Relaxed structures from a DFT study of an O vacancy near the interface of nitrided SiO2 on the polar faces of 4H-SiC

They can include metastable forms and reference structures, such as a clean host or a free molecule. Learned potentials proposed many of the starting structures, and made any amorphous part.

A periodic cell (C83H3N13O61Si122, charge +1, net moment 1 μB), relaxed in r2SCAN:
282
Lattice="11.0972 0 0 -0.4268 11.089 0 -0.4669 -0.38 26.8402" pbc="T T T"
C 7.953 0.619 0.602
C 2.048 2.01 0.72
C 10.078 2.821 0.664
C 6.332 6.471 0.744
C 3.271 7.233 0.691
C 0.189 7.869 0.675
C 1.183 4.995 0.827
N 5 1.328 0.931
N 8.358 8.727 0.881
N 5.387 9.507 0.868
N 2.441 10.19 0.933
N 10.533 10.905 0.874
N 7.073 3.554 0.974
N 4.177 4.234 0.969
N 9.241 5.763 0.974
Si 9.712 1.045 1.305
Si 5.01 7.796 1.286
Si 1.98 8.49 1.329
Si 10.033 9.22 1.288
Si 7.079 9.927 1.278
Si 1.575 0.266 1.353
Si 6.652 1.853 1.412
Si 3.759 2.545 1.39
Si 0.749 3.266 1.375
Si 8.763 4.078 1.385
Si 5.821 4.737 1.431
Si 2.922 5.461 1.414
Si 8.037 7.019 1.401
Si 4.126 10.698 1.37
Si -0.174 6.191 1.464
C 1.568 0.331 3.238
C 9.674 1.083 3.199
C 0.719 3.28 3.247
C 4.982 7.723 3.197
C 1.98 8.449 3.223
C 10.117 9.188 3.199
C 7.115 9.973 3.193
C 6.695 1.812 3.27
C 3.707 2.546 3.268
C 8.83 4.029 3.259
C 5.845 4.784 3.293
C 2.864 5.515 3.279
C -0.131 6.235 3.308
C 7.975 7.005 3.27
C 4.131 10.686 3.25
Si 8.828 10.435 3.845
Si 6.264 0.088 3.893
Si 3.277 0.823 3.896
Si 0.29 1.555 3.875
Si 8.403 2.307 3.889
Si 5.414 3.053 3.916
Si 2.434 3.784 3.9
Si 10.535 4.512 3.909
Si 7.553 5.277 3.908
Si 4.569 6.016 3.903
Si 1.578 6.741 3.905
Si 9.682 7.49 3.903
Si 6.689 8.242 3.866
Si 3.699 8.958 3.867
Si 0.712 9.692 3.871
C 8.831 10.443 5.748
C 6.269 0.099 5.785
C 3.284 0.836 5.785
C 0.295 1.571 5.765
C 8.409 2.315 5.777
C 5.425 3.06 5.793
C 2.434 3.797 5.782
C 10.542 4.53 5.788
C 7.555 5.284 5.789
C 4.572 6.025 5.787
C 1.581 6.755 5.792
C 9.683 7.5 5.786
C 6.689 8.242 5.769
C 3.704 8.967 5.771
C 0.721 9.701 5.767
Si 1.576 0.336 6.398
Si 9.686 1.075 6.392
Si 6.702 1.825 6.418
Si 3.718 2.567 6.411
Si 0.728 3.3 6.405
Si 8.829 4.049 6.405
Si 5.847 4.791 6.422
Si 2.868 5.528 6.413
Si -0.133 6.268 6.407
Si 7.975 7.012 6.416
Si 4.988 7.747 6.419
Si 2.002 8.478 6.422
Si 10.113 9.223 6.41
Si 7.124 9.961 6.408
Si 4.134 10.693 6.417
C 1.583 0.341 8.277
C 9.689 1.08 8.27
C 6.705 1.839 8.304
C 3.729 2.581 8.288
C 0.734 3.313 8.284
C 8.827 4.066 8.275
C 5.847 4.8 8.309
C 2.875 5.538 8.292
C -0.134 6.284 8.283
C 7.98 7.02 8.308
C 4.99 7.753 8.31
C 2.004 8.487 8.319
C 10.118 9.235 8.303
C 7.126 9.969 8.299
C 4.137 10.703 8.311
Si 7.985 0.607 8.934
Si 4.995 1.345 8.94
Si 2.032 2.057 8.891
Si 10.094 2.816 8.866
Si 7.13 3.572 8.936
Si 1.162 5.074 8.893
Si 9.268 5.784 8.934
Si 6.272 6.526 8.948
Si 8.412 8.749 8.942
Si 5.419 9.473 8.949
Si -0.543 10.96 8.934
Si 4.143 4.306 8.95
Si 3.286 7.257 8.96
Si 0.292 7.998 8.954
Si 2.429 10.213 8.958
C 10.091 2.826 10.715
C -0.104 -0.11 10.839
C 7.99 0.623 10.83
C 4.994 1.356 10.836
C 2.047 2.058 10.753
C 7.141 3.588 10.83
C 1.167 5.097 10.755
C 9.276 5.793 10.836
C 6.279 6.537 10.845
C 8.419 8.769 10.837
C 5.417 9.474 10.85
C 4.149 4.319 10.861
C 3.281 7.261 10.87
C 0.284 8.006 10.864
C 2.427 10.218 10.872
Si 0.735 3.325 11.16
Si 9.714 1.134 11.433
Si 6.701 1.864 11.444
Si 8.87 4.058 11.438
Si 7.996 7.04 11.448
Si 1.594 0.385 11.51
Si 3.708 2.593 11.47
Si 5.87 4.815 11.485
Si 2.846 5.533 11.501
Si -0.116 6.268 11.501
Si 4.989 7.744 11.502
Si 1.987 8.487 11.502
Si 10.125 9.27 11.482
Si 7.123 9.991 11.46
Si 4.145 10.717 11.472
C 0.742 3.329 12.885
C 9.734 1.17 13.327
C 6.689 1.887 13.314
C 8.009 7.062 13.317
C 3.698 2.615 13.383
C 8.909 4.057 13.354
C 5.914 4.838 13.4
C 2.83 5.506 13.445
C 4.973 7.727 13.426
C 1.972 8.489 13.393
C 10.126 9.313 13.394
C 7.119 10.01 13.35
C 4.148 10.714 13.366
C 1.601 0.419 13.505
C -0.12 6.256 13.466
Si 0.364 1.84 13.907
Si 8.418 2.366 13.907
Si 2.219 3.738 13.904
Si -0.368 4.385 13.911
Si 7.674 5.335 13.937
Si 3.689 8.988 13.95
Si 8.82 10.554 13.94
Si 6.268 0.164 13.959
Si 3.346 0.892 14.018
Si 5.433 3.138 14.002
Si 9.688 7.593 13.982
Si 6.705 8.266 13.983
Si 4.56 5.97 14.062
Si 1.577 6.742 14.112
Si 0.725 9.752 14.095
C 0.733 3.301 15.208
O 8.42 2.215 15.545
H 6.716 8.261 15.465
O 3.667 0.982 15.642
O 7.972 5.459 15.556
O 3.489 8.963 15.575
O 8.592 10.744 15.58
N 6.336 0.432 15.711
O 4.566 5.706 15.707
N 9.521 7.803 15.701
N 5.399 3.134 15.772
N 1.646 6.827 15.9
N 0.738 9.463 15.859
Si 7.971 0.779 16.17
Si 5.082 1.488 16.301
H 0.714 3.278 16.297
Si 2.144 8.473 16.341
Si 8.994 6.343 16.449
Si -0.625 8.819 16.749
Si 5.018 4.532 16.752
O 10.366 5.48 16.756
Si 0.622 6.296 17.213
O 8.071 0.924 17.744
O 3.906 3.953 17.831
O 6.079 5.262 17.771
O 8.213 6.808 17.758
O 0.063 7.735 17.762
O 4.906 1.543 17.916
O 2.639 8.483 17.87
O 9.744 9.7 17.922
Si 6.843 6.472 18.526
O 1.176 5.706 18.646
Si 3.97 2.603 18.736
O 5.961 7.826 18.682
O 0.224 0.676 18.924
O 2.487 1.998 18.956
Si 7.614 0.479 19.204
O 5.955 10.518 19.157
Si 9.937 10.505 19.311
Si 2.529 8.905 19.413
O 2.045 10.448 19.442
Si 1.696 0.77 19.608
Si 5.596 9.025 19.71
O 8.903 -0.217 19.883
O 7.387 1.849 20.026
O 7.393 6.066 19.99
Si 0.708 6.445 20.05
O 10.155 6.402 20.108
O 4.021 8.887 20.07
O 4.592 2.813 20.208
O 1.505 7.878 20.158
O 8.894 4.056 20.571
Si 8.81 5.685 20.675
O -0.49 9.902 20.709
O 6.55 8.885 21.021
Si 7.925 2.897 21.131
O 1.424 0.925 21.219
O 1.144 5.651 21.406
Si 5.175 2.633 21.69
O 6.563 3.474 21.804
Si 0.599 -0.3 21.913
O 5.539 1.092 22.1
O 8.632 6.093 22.223
O 8.789 2.133 22.278
Si 6.754 9.371 22.534
O 4.088 3.088 22.772
O 1.175 9.923 22.842
O 7.652 10.714 22.827
O 10.589 0.321 22.94
Si 1.29 5.697 23.009
Si 9.091 0.823 23.121
O 5.295 9.751 23.111
O 7.446 8.202 23.35
Si 5.286 0.179 23.407
Si 7.761 6.631 23.446
O 1.909 4.297 23.51
O 2.293 6.879 23.467
O 6.4 5.775 23.62
O 3.728 0.191 23.736
O -0.103 5.908 23.792
Si 3.275 3.643 24.034
Si 2.059 10.336 24.136
O 6.196 0.679 24.684
O 4.58 7.327 24.684
O 8.856 1.418 24.788
O 4.249 4.697 24.768
Si 5.323 5.894 24.809
O 8.624 6.527 24.791
Si 2.979 7.495 24.784
O 2.597 9.042 24.899
O 0.204 2.269 25.149
O 2.837 2.501 25.099
Si 10.051 5.895 25.1
O 1.609 0.125 25.16
O 9.699 4.267 25.324
Si 7.309 1.132 25.75
Si 1.603 1.643 25.701
Si 9.86 2.705 25.684
O 2.516 6.676 26.111
O -0.32 6.974 26.126
O 6.154 5.869 26.188
H 0.772 4.653 26.574

A periodic cell (C83H3N13O61Si122, charge +1, net moment 1 μB), relaxed in r2SCAN:
282
Lattice="11.0972 0 0 -0.4268 11.089 0 -0.4669 -0.38 26.8402" pbc="T T T"
C 7.961 0.605 0.627
C 2.042 2.012 0.719
C 10.073 2.815 0.673
C 6.333 6.47 0.733
C 3.269 7.233 0.69
C 0.186 7.866 0.675
C 1.18 4.994 0.824
N 4.992 1.32 0.918
N 7.082 3.542 0.916
N 8.358 8.725 0.89
N 5.395 9.506 0.873
N 2.44 10.188 0.931
N 10.535 10.902 0.874
N 4.177 4.23 0.959
N 9.24 5.76 0.972
Si 1.577 0.265 1.35
Si 9.722 1.043 1.317
Si 5.011 7.793 1.284
Si 1.978 8.488 1.329
Si 10.035 9.216 1.292
Si 7.082 9.913 1.316
Si 6.654 1.85 1.355
Si 3.758 2.541 1.382
Si 0.744 3.265 1.375
Si 8.759 4.069 1.375
Si 5.828 4.726 1.405
Si 2.922 5.457 1.408
Si 8.037 7.013 1.4
Si 4.126 10.699 1.368
Si -0.176 6.188 1.464
C 1.568 0.33 3.236
C 9.675 1.078 3.204
C 6.697 1.809 3.236
C 0.717 3.279 3.247
C 4.982 7.72 3.195
C 1.979 8.447 3.222
C 10.118 9.187 3.201
C 7.116 9.967 3.21
C 4.131 10.684 3.248
C 3.706 2.544 3.261
C 8.827 4.026 3.251
C 5.85 4.778 3.274
C 2.864 5.512 3.273
C -0.132 6.233 3.307
C 7.974 7.002 3.269
Si 6.263 0.093 3.886
Si 3.277 0.822 3.892
Si 0.291 1.555 3.876
Si 8.398 2.304 3.879
Si 5.418 3.048 3.898
Si 2.435 3.781 3.895
Si 10.533 4.509 3.906
Si 7.552 5.273 3.902
Si 4.571 6.01 3.893
Si 1.579 6.738 3.903
Si 9.682 7.488 3.903
Si 6.688 8.236 3.871
Si 3.699 8.956 3.865
Si 0.714 9.691 3.872
Si 8.831 10.432 3.852
C 6.269 0.102 5.78
C 3.283 0.836 5.782
C 0.295 1.571 5.765
C 8.406 2.314 5.77
C 5.426 3.059 5.782
C 2.434 3.796 5.779
C 10.54 4.529 5.785
C 7.554 5.283 5.784
C 4.572 6.023 5.78
C 1.581 6.754 5.789
C 9.683 7.5 5.785
C 6.688 8.24 5.771
C 3.704 8.966 5.769
C 0.721 9.7 5.767
C 8.832 10.442 5.751
Si 1.576 0.336 6.397
Si 9.685 1.076 6.39
Si 6.701 1.826 6.414
Si 3.719 2.567 6.405
Si 0.727 3.3 6.403
Si 8.828 4.048 6.401
Si 5.847 4.789 6.416
Si 2.868 5.527 6.409
Si -0.134 6.267 6.405
Si 7.975 7.01 6.415
Si 4.987 7.745 6.417
Si 2.002 8.478 6.42
Si 10.114 9.222 6.411
Si 7.122 9.962 6.406
Si 4.134 10.694 6.413
C 1.582 0.343 8.276
C 9.688 1.083 8.268
C 6.704 1.841 8.301
C 3.729 2.583 8.284
C 0.734 3.315 8.282
C 8.825 4.067 8.273
C 5.846 4.801 8.304
C 2.875 5.539 8.288
C -0.135 6.285 8.281
C 7.979 7.021 8.307
C 4.989 7.754 8.308
C 2.003 8.489 8.318
C 10.117 9.236 8.302
C 7.124 9.971 8.298
C 4.136 10.704 8.308
Si -0.118 -0.126 8.933
Si 7.984 0.609 8.932
Si 4.994 1.347 8.938
Si 2.032 2.06 8.888
Si 10.093 2.819 8.865
Si 7.129 3.574 8.934
Si 4.142 4.308 8.947
Si 1.162 5.075 8.891
Si 9.267 5.786 8.932
Si 6.271 6.527 8.946
Si 8.411 8.751 8.94
Si 5.418 9.475 8.947
Si 3.285 7.259 8.959
Si 0.291 8 8.953
Si 2.428 10.215 8.957
C 10.089 2.83 10.714
C -0.106 -0.105 10.838
C 7.989 0.627 10.829
C 4.992 1.359 10.834
C 2.046 2.062 10.751
C 7.139 3.591 10.828
C 1.166 5.101 10.754
C 9.275 5.797 10.835
C 6.278 6.54 10.843
C 8.417 8.773 10.836
C 5.416 9.477 10.849
C 4.148 4.323 10.859
C 3.28 7.264 10.868
C 0.283 8.01 10.864
C 2.426 10.222 10.87
Si 0.734 3.329 11.159
Si 9.713 1.138 11.433
Si 6.7 1.869 11.443
Si 8.868 4.063 11.437
Si 7.994 7.044 11.447
Si 1.592 0.39 11.508
Si 3.707 2.597 11.469
Si 5.868 4.818 11.484
Si 2.845 5.537 11.5
Si -0.118 6.273 11.5
Si 4.987 7.748 11.5
Si 1.986 8.491 11.501
Si 10.123 9.275 11.481
Si 7.122 9.995 11.46
Si 4.144 10.721 11.471
C 0.74 3.335 12.884
C 9.732 1.176 13.328
C 6.687 1.893 13.315
C 8.008 7.068 13.316
C 3.696 2.621 13.383
C 8.907 4.063 13.354
C 5.912 4.843 13.401
C 2.827 5.512 13.445
C 4.971 7.732 13.425
C 1.97 8.495 13.391
C 10.123 9.32 13.393
C 7.117 10.016 13.351
C 4.146 10.719 13.366
C 1.599 0.425 13.503
C -0.122 6.262 13.466
Si 0.362 1.846 13.907
Si 8.416 2.372 13.908
Si 2.216 3.744 13.903
Si -0.37 4.391 13.91
Si 7.672 5.342 13.938
Si 3.687 8.993 13.948
Si 8.816 10.56 13.943
Si 6.266 0.17 13.96
Si 3.344 0.898 14.017
Si 5.431 3.146 14.004
Si 9.686 7.6 13.981
Si 6.703 8.271 13.982
Si 4.557 5.975 14.062
Si 1.574 6.748 14.112
Si 0.723 9.759 14.093
C 0.731 3.309 15.208
O 8.417 2.224 15.546
H 6.713 8.266 15.464
O 3.664 0.99 15.64
O 7.967 5.471 15.558
O 3.488 8.966 15.574
O 8.587 10.754 15.584
N 6.332 0.44 15.712
O 4.56 5.712 15.707
N 9.519 7.816 15.7
N 5.395 3.144 15.776
N 1.64 6.834 15.901
N 0.737 9.473 15.855
Si 7.966 0.79 16.175
Si 5.078 1.496 16.302
H 0.712 3.285 16.297
Si 2.14 8.481 16.34
Si 8.985 6.36 16.452
Si -0.626 8.833 16.748
Si 5.019 4.545 16.758
O 10.354 5.494 16.763
Si 0.614 6.307 17.215
O 8.055 0.946 17.751
O 6.072 5.297 17.773
O 8.2 6.839 17.754
O 0.059 7.749 17.761
O 4.902 1.545 17.916
O 3.923 3.962 17.852
O 2.633 8.497 17.869
O 9.753 9.72 17.922
Si 6.832 6.508 18.53
Si 3.974 2.604 18.745
O 1.168 5.721 18.651
O 5.953 7.863 18.703
O 0.205 0.709 18.929
O 2.481 2.019 18.948
Si 7.609 0.498 19.215
O 5.938 10.55 19.175
Si 9.933 10.525 19.313
Si 2.509 8.929 19.409
O 2.019 10.469 19.428
Si 1.683 0.798 19.602
Si 5.573 9.06 19.728
O 8.892 -0.221 19.877
O 7.384 6.104 19.994
Si 0.694 6.467 20.05
O 7.405 1.861 20.056
O 10.143 6.436 20.1
O 3.996 8.92 20.075
O 4.598 2.772 20.223
O 1.49 7.9 20.157
O 8.885 4.091 20.559
Si 8.801 5.719 20.673
O -0.494 9.937 20.719
Si 7.926 2.937 21.143
O 6.492 8.932 21.064
O 1.422 0.96 21.214
O 1.12 5.674 21.41
Si 5.179 2.651 21.713
O 6.555 3.514 21.797
Si 0.599 -0.26 21.917
O 5.571 1.136 22.189
O 8.63 6.123 22.223
O 8.802 2.214 22.312
Si 6.761 9.427 22.561
O 8.081 -0.298 22.792
O 4.071 3.119 22.767
O 1.183 9.967 22.839
O 10.592 0.37 22.946
Si 1.264 5.713 23.014
Si 9.1 0.889 23.132
O 5.345 9.813 23.232
O 7.502 8.261 23.341
Si 7.762 6.677 23.442
Si 5.305 0.241 23.508
O 1.898 4.319 23.51
O 2.258 6.904 23.473
O 6.381 5.849 23.597
O 3.736 0.219 23.783
O -0.129 5.897 23.8
Si 3.265 3.669 24.035
Si 2.056 10.364 24.145
O 4.554 7.356 24.684
O 6.172 0.785 24.817
O 8.819 1.425 24.822
O 4.246 4.725 24.759
Si 5.312 5.93 24.798
O 8.606 6.536 24.795
Si 2.953 7.513 24.787
O 2.573 9.06 24.907
O 2.817 2.529 25.099
Si 10.025 5.886 25.109
O 1.591 0.146 25.16
O 0.181 2.283 25.156
O 9.659 4.26 25.334
Si 7.523 0.272 25.582
Si 1.586 1.664 25.701
Si 9.828 2.696 25.694
O 2.5 6.686 26.112
O -0.335 6.967 26.128
O 6.152 5.9 26.172
H 0.763 4.65 26.571

A periodic cell (C83H3N13O61Si122, charge +2), relaxed in r2SCAN:
282
Lattice="11.0972 0 0 -0.4268 11.089 0 -0.4669 -0.38 26.8402" pbc="T T T"
C 7.957 0.616 0.602
C 2.06 2.04 0.713
C 10.089 2.908 0.688
C 3.279 7.263 0.685
C 0.217 7.946 0.693
C 1.203 5.036 0.819
C 6.35 6.49 0.752
N 5.007 1.353 0.919
N 7.097 3.566 0.924
N 8.372 8.763 0.894
N 5.405 9.533 0.874
N 2.458 10.225 0.933
N 10.551 10.943 0.868
N 4.193 4.261 0.963
N 9.25 5.805 0.983
Si 9.75 1.079 1.281
Si 5.022 7.815 1.288
Si 2.001 8.53 1.348
Si 10.049 9.264 1.317
Si 7.08 9.92 1.337
Si 1.594 0.294 1.36
Si 6.649 1.885 1.384
Si 3.776 2.573 1.391
Si 0.813 3.304 1.427
Si 8.756 4.134 1.41
Si 5.839 4.757 1.427
Si 2.953 5.494 1.427
Si 8.046 7.051 1.418
Si 4.138 10.726 1.379
Si -0.165 6.245 1.465
C 1.58 0.36 3.237
C 9.682 1.12 3.173
C 6.712 1.833 3.244
C 4.995 7.747 3.196
C 1.997 8.479 3.231
C 10.128 9.224 3.21
C 7.126 9.999 3.213
C 3.718 2.571 3.263
C 0.736 3.316 3.265
C 8.836 4.062 3.265
C 5.862 4.803 3.286
C 2.88 5.542 3.282
C -0.116 6.272 3.304
C 7.986 7.035 3.279
C 4.144 10.712 3.252
Si 6.271 0.117 3.9
Si 3.289 0.848 3.903
Si 0.301 1.58 3.879
Si 8.41 2.336 3.886
Si 5.428 3.075 3.913
Si 2.459 3.813 3.916
Si 10.543 4.551 3.917
Si 7.559 5.307 3.921
Si 4.586 6.039 3.908
Si 1.594 6.77 3.914
Si 9.692 7.522 3.916
Si 6.697 8.262 3.885
Si 3.713 8.983 3.878
Si 0.727 9.72 3.883
Si 8.842 10.467 3.855
C 8.84 10.469 5.747
C 6.277 0.123 5.784
C 3.291 0.857 5.785
C 0.3 1.593 5.761
C 8.416 2.336 5.77
C 5.435 3.078 5.787
C 2.445 3.818 5.786
C 10.55 4.555 5.786
C 7.562 5.306 5.793
C 4.582 6.044 5.787
C 1.59 6.776 5.793
C 9.692 7.523 5.79
C 6.697 8.263 5.775
C 3.715 8.988 5.774
C 0.73 9.723 5.769
Si 1.583 0.357 6.404
Si 9.692 1.098 6.398
Si 6.711 1.846 6.424
Si 3.728 2.585 6.417
Si 0.735 3.322 6.409
Si 8.836 4.069 6.41
Si 5.856 4.809 6.429
Si 2.877 5.549 6.421
Si -0.125 6.291 6.416
Si 7.983 7.033 6.427
Si 4.995 7.766 6.428
Si 2.011 8.499 6.43
Si 10.122 9.245 6.418
Si 7.131 9.984 6.415
Si 4.142 10.714 6.424
C 1.586 0.357 8.276
C 9.693 1.096 8.269
C 6.711 1.854 8.303
C 3.735 2.596 8.287
C 0.739 3.328 8.281
C 8.832 4.08 8.274
C 5.852 4.813 8.309
C 2.881 5.553 8.292
C -0.13 6.299 8.284
C 7.985 7.035 8.31
C 4.995 7.767 8.311
C 2.009 8.503 8.32
C 10.122 9.252 8.303
C 7.131 9.985 8.299
C 4.142 10.718 8.311
Si -0.113 -0.113 8.939
Si 7.99 0.621 8.94
Si 5 1.359 8.945
Si 2.037 2.072 8.893
Si 10.098 2.83 8.87
Si 7.135 3.585 8.941
Si 1.167 5.088 8.896
Si 9.272 5.797 8.939
Si 8.416 8.764 8.947
Si 4.148 4.32 8.955
Si 6.276 6.539 8.953
Si 3.29 7.271 8.966
Si 0.295 8.014 8.958
Si 5.423 9.487 8.954
Si 2.432 10.228 8.962
C 2.048 2.067 10.75
C 10.091 2.834 10.715
C -0.105 -0.1 10.839
C 7.992 0.631 10.832
C 4.996 1.364 10.835
C 7.142 3.595 10.831
C 1.169 5.104 10.753
C 9.277 5.8 10.835
C 6.279 6.543 10.845
C 8.418 8.777 10.836
C 5.418 9.482 10.85
C 4.15 4.327 10.859
C 3.282 7.269 10.869
C 0.283 8.016 10.863
C 2.427 10.228 10.869
Si 0.736 3.333 11.161
Si 9.714 1.142 11.441
Si 6.703 1.871 11.449
Si 8.871 4.064 11.442
Si 7.995 7.046 11.448
Si 1.593 0.394 11.51
Si 3.708 2.599 11.471
Si 5.869 4.82 11.489
Si 2.848 5.54 11.502
Si -0.116 6.275 11.5
Si 4.989 7.751 11.505
Si 1.987 8.496 11.501
Si 10.122 9.28 11.485
Si 7.124 9.998 11.466
Si 4.145 10.725 11.472
C 0.74 3.332 12.884
C 9.731 1.174 13.336
C 6.688 1.887 13.317
C 8.004 7.061 13.312
C 3.693 2.615 13.38
C 8.908 4.057 13.355
C 5.909 4.835 13.403
C 2.828 5.508 13.44
C 4.971 7.727 13.427
C 1.97 8.493 13.386
C 10.117 9.317 13.394
C 7.116 10.012 13.353
C 4.144 10.716 13.362
C 1.596 0.421 13.498
C -0.121 6.258 13.456
Si 0.362 1.843 13.908
Si 8.413 2.367 13.92
Si 2.217 3.739 13.903
Si -0.369 4.387 13.91
Si 7.669 5.333 13.933
Si 3.687 8.991 13.945
Si 6.262 0.164 13.961
Si 3.338 0.891 14.013
Si 5.427 3.133 14.003
Si 9.683 7.59 13.97
Si 6.704 8.266 13.985
Si 8.811 10.559 13.953
Si 4.555 5.968 14.067
Si 1.575 6.743 14.101
Si 0.718 9.754 14.086
C 0.736 3.303 15.206
O 7.967 5.449 15.549
H 6.717 8.259 15.466
O 3.643 0.97 15.638
O 8.402 2.216 15.559
O 3.487 8.967 15.57
O 8.57 10.755 15.592
N 6.317 0.424 15.712
O 4.552 5.689 15.71
N 9.515 7.786 15.685
N 5.377 3.113 15.77
N 0.728 9.456 15.844
N 1.645 6.826 15.885
Si 7.944 0.784 16.191
Si 5.057 1.47 16.302
H 0.717 3.279 16.295
Si 2.134 8.474 16.319
Si 9.003 6.322 16.434
Si 5.001 4.505 16.748
O 10.377 5.46 16.726
Si -0.63 8.796 16.726
Si 0.625 6.284 17.193
O 7.989 0.94 17.773
O 3.892 3.932 17.839
O 6.093 5.202 17.751
O 8.237 6.769 17.757
O 0.046 7.714 17.75
O 4.872 1.514 17.919
O 2.602 8.491 17.851
O 9.717 9.681 17.875
Si 6.858 6.411 18.497
O 1.183 5.688 18.624
O 5.961 7.764 18.599
Si 3.954 2.583 18.747
O 0.238 0.629 18.901
O 2.474 1.989 19.023
Si 7.606 0.462 19.247
O 5.969 10.464 19.238
Si 9.937 10.463 19.264
Si 2.506 8.885 19.396
O 2.067 10.437 19.483
Si 1.683 0.74 19.634
Si 5.572 8.932 19.647
O 8.923 -0.238 19.855
O 7.405 5.971 19.955
Si 0.717 6.414 20.03
O 4.004 8.815 20.017
O 7.409 1.805 20.135
O 10.171 6.321 20.128
O 1.482 7.86 20.142
O 4.609 2.788 20.209
O -0.496 9.805 20.639
Si 8.803 5.658 20.706
O 8.904 4.025 20.768
O 6.452 8.626 20.981
O 1.347 0.853 21.243
Si 7.896 2.864 21.26
O 1.219 5.644 21.39
Si 5.122 2.694 21.718
O 6.52 3.505 21.846
Si 0.089 10.689 21.877
O 5.489 1.186 22.241
O 8.595 6.232 22.205
Si 6.588 9.288 22.418
O 8.658 2.085 22.484
O 7.456 10.652 22.471
O 3.971 3.213 22.712
O 10.435 0.153 22.854
O 1.062 9.842 22.867
Si 1.344 5.805 22.98
O 5.128 9.725 22.971
Si 8.928 0.616 23.053
Si 5.15 0.129 23.388
O 2.431 6.918 23.425
O 7.288 8.262 23.413
Si 7.735 6.716 23.451
O 1.831 4.408 23.639
O 3.591 0.189 23.675
O 6.434 5.78 23.666
O -0.047 6.223 23.7
Si 3.229 3.715 24.037
Si 1.955 10.314 24.125
O 8.634 0.693 24.729
O 5.998 0.438 24.818
O 4.251 4.726 24.776
Si 5.34 5.912 24.836
O 8.665 6.701 24.765
O 4.625 7.368 24.764
Si 3.019 7.532 24.791
O 2.574 9.065 24.915
Si 10.151 6.214 25.026
O 1.528 0.144 25.145
O 2.823 2.521 25.069
O 0.187 2.339 25.154
O 9.934 4.589 25.372
Si 7.352 0.407 25.634
Si 1.603 1.657 25.686
Si 10.185 3.152 25.936
O 2.522 6.698 26.105
O -0.252 7.209 26.11
O 6.188 5.864 26.206
H 0.872 4.763 26.576
